Relaxed structures: Y(0001) on Ta2C(01−12) (anti-CdI2 structure)

The metal film is strained to fit the substrate, and the learned potential PET-MAD placed it. DFT then relaxed the substrate's upper half and the film's two nearest planes, with the rest of the film rigid.

The strained film alone (48 Y atoms), relaxed in r2SCAN+rVV10:
48
Lattice="-9.3085 0 0 -3.1028 -14.5896 0 0 0 29.6523" pbc="T T F"
Y -5.824 -14.491 15.407
Y -11.769 -13.278 15.397
Y -8.397 -12.069 15.402
Y -5.051 -10.847 15.421
Y -11.004 -9.624 15.406
Y -7.638 -8.411 15.411
Y -4.279 -7.195 15.401
Y -10.223 -5.99 15.403
Y -6.849 -4.77 15.413
Y -3.483 -3.553 15.395
Y -9.428 -2.332 15.418
Y -6.075 -1.117 15.444
Y -7.915 -14.073 18.247
Y -4.55 -12.855 18.241
Y -10.5 -11.642 18.223
Y -7.14 -10.428 18.238
Y -3.778 -9.211 18.242
Y -9.721 -7.991 18.235
Y -6.363 -6.791 18.238
Y -3.002 -5.565 18.233
Y -8.957 -4.352 18.23
Y -5.592 -3.138 18.241
Y -2.229 -1.913 18.233
Y -8.173 -0.699 18.244
Y -9.991 -13.665 21.177
Y -6.63 -12.449 21.177
Y -3.269 -11.233 21.177
Y -9.216 -10.017 21.177
Y -5.854 -8.801 21.177
Y -2.493 -7.586 21.177
Y -8.44 -6.37 21.177
Y -5.079 -5.154 21.177
Y -1.717 -3.938 21.177
Y -7.664 -2.722 21.177
Y -4.303 -1.507 21.177
Y -0.942 -0.291 21.177
Y -8.009 -14.07 24.019
Y -4.648 -12.854 24.019
Y -10.595 -11.638 24.019
Y -7.233 -10.422 24.019
Y -3.872 -9.207 24.019
Y -9.819 -7.991 24.019
Y -6.458 -6.775 24.019
Y -3.096 -5.559 24.019
Y -9.043 -4.343 24.019
Y -5.682 -3.128 24.019
Y -2.321 -1.912 24.019
Y -8.268 -0.696 24.019

The substrate's slab alone (30 C and 60 Ta atoms), relaxed in r2SCAN+rVV10:
90
Lattice="-9.3085 0 0 -3.1028 -14.5896 0 0 0 29.6523" pbc="T T F"
Ta -10.859 -9.167 5.5
Ta -7.756 -9.167 5.5
Ta -4.653 -9.167 5.5
Ta -7.756 -1.873 5.5
Ta -4.653 -1.873 5.5
Ta -1.55 -1.873 5.5
C -9.307 -10.661 5.597
C -6.204 -10.661 5.597
C -3.102 -10.661 5.597
C -9.307 -3.366 5.597
C -6.204 -3.366 5.597
C -3.102 -3.366 5.597
Ta -10.859 -12.096 6.101
Ta -7.756 -12.096 6.101
Ta -4.653 -12.096 6.101
Ta -7.756 -4.801 6.101
Ta -4.653 -4.801 6.101
Ta -1.55 -4.801 6.101
Ta -9.308 -14.427 7.157
Ta -6.205 -14.427 7.157
Ta -3.102 -14.427 7.157
Ta -9.308 -7.133 7.157
Ta -6.205 -7.133 7.157
Ta -3.102 -7.133 7.157
C -10.859 -8.644 7.527
C -7.756 -8.644 7.527
C -4.653 -8.644 7.527
C -7.756 -1.349 7.527
C -4.653 -1.349 7.527
C -1.551 -1.349 7.527
Ta -9.308 -10.141 7.847
Ta -6.205 -10.141 7.847
Ta -3.102 -10.141 7.847
Ta -9.308 -2.846 7.847
Ta -6.205 -2.846 7.847
Ta -3.102 -2.846 7.847
Ta -10.86 -12.459 8.99
Ta -7.757 -12.459 8.99
Ta -4.654 -12.459 8.99
Ta -7.757 -5.164 8.99
Ta -4.654 -5.164 8.99
Ta -1.551 -5.164 8.99
C -9.309 -13.966 9.308
C -6.206 -13.966 9.308
C -3.103 -13.966 9.308
C -9.309 -6.671 9.308
C -6.206 -6.671 9.308
C -3.103 -6.671 9.308
Ta -10.86 -8.172 9.619
Ta -7.757 -8.172 9.619
Ta -4.654 -8.172 9.619
Ta -7.757 -0.877 9.619
Ta -4.654 -0.877 9.619
Ta -1.552 -0.877 9.619
Ta -9.311 -10.491 10.765
Ta -6.208 -10.491 10.765
Ta -3.106 -10.491 10.765
Ta -9.311 -3.196 10.765
Ta -6.208 -3.196 10.765
Ta -3.106 -3.196 10.765
C -10.862 -11.987 11.085
C -7.759 -11.987 11.085
C -4.656 -11.987 11.085
C -7.759 -4.692 11.085
C -4.656 -4.692 11.085
C -1.553 -4.692 11.085
Ta -9.31 -13.5 11.456
Ta -6.207 -13.5 11.456
Ta -3.104 -13.5 11.456
Ta -9.31 -6.205 11.456
Ta -6.207 -6.205 11.456
Ta -3.104 -6.205 11.456
Ta -10.863 -8.538 12.511
Ta -7.76 -8.538 12.511
Ta -4.657 -8.538 12.511
Ta -7.76 -1.243 12.511
Ta -4.657 -1.243 12.511
Ta -1.554 -1.243 12.511
C -9.311 -9.972 13.013
C -6.208 -9.972 13.013
C -3.105 -9.972 13.013
C -9.311 -2.677 13.013
C -6.208 -2.677 13.013
C -3.105 -2.677 13.013
Ta -10.862 -11.464 13.11
Ta -7.759 -11.464 13.11
Ta -4.656 -11.464 13.11
Ta -7.759 -4.169 13.11
Ta -4.656 -4.169 13.11
Ta -1.553 -4.169 13.11

The strained film alone (48 Y atoms), relaxed in r2SCAN+rVV10:
48
Lattice="-9.3085 0 0 -3.1028 -14.5896 0 0 0 29.6523" pbc="T T F"
Y -4.376 -14.381 15.259
Y -10.323 -13.165 15.259
Y -6.961 -11.949 15.259
Y -3.6 -10.733 15.259
Y -9.547 -9.518 15.259
Y -6.186 -8.302 15.259
Y -2.824 -7.086 15.259
Y -8.771 -5.87 15.259
Y -5.41 -4.654 15.259
Y -2.049 -3.438 15.259
Y -7.996 -2.223 15.259
Y -4.634 -1.007 15.259
Y -8.245 -13.578 18.035
Y -4.884 -12.362 18.035
Y -10.831 -11.146 18.035
Y -7.47 -9.93 18.035
Y -4.108 -8.714 18.035
Y -10.055 -7.499 18.035
Y -6.694 -6.283 18.035
Y -3.333 -5.067 18.035
Y -9.28 -3.851 18.035
Y -5.918 -2.635 18.035
Y -2.557 -1.42 18.035
Y -8.504 -0.204 18.035
Y -4.355 -14.377 20.947
Y -10.303 -13.161 20.947
Y -6.941 -11.945 20.947
Y -3.58 -10.729 20.947
Y -9.527 -9.513 20.947
Y -6.165 -8.297 20.947
Y -2.804 -7.082 20.947
Y -8.751 -5.866 20.947
Y -5.39 -4.65 20.947
Y -2.028 -3.434 20.947
Y -7.975 -2.219 20.947
Y -4.614 -1.003 20.947
Y -8.32 -13.566 23.789
Y -4.959 -12.35 23.789
Y -10.906 -11.134 23.789
Y -7.544 -9.919 23.789
Y -4.183 -8.703 23.789
Y -10.13 -7.487 23.789
Y -6.769 -6.271 23.789
Y -3.407 -5.055 23.789
Y -9.354 -3.84 23.789
Y -5.993 -2.624 23.789
Y -2.632 -1.408 23.789
Y -8.579 -0.192 23.789
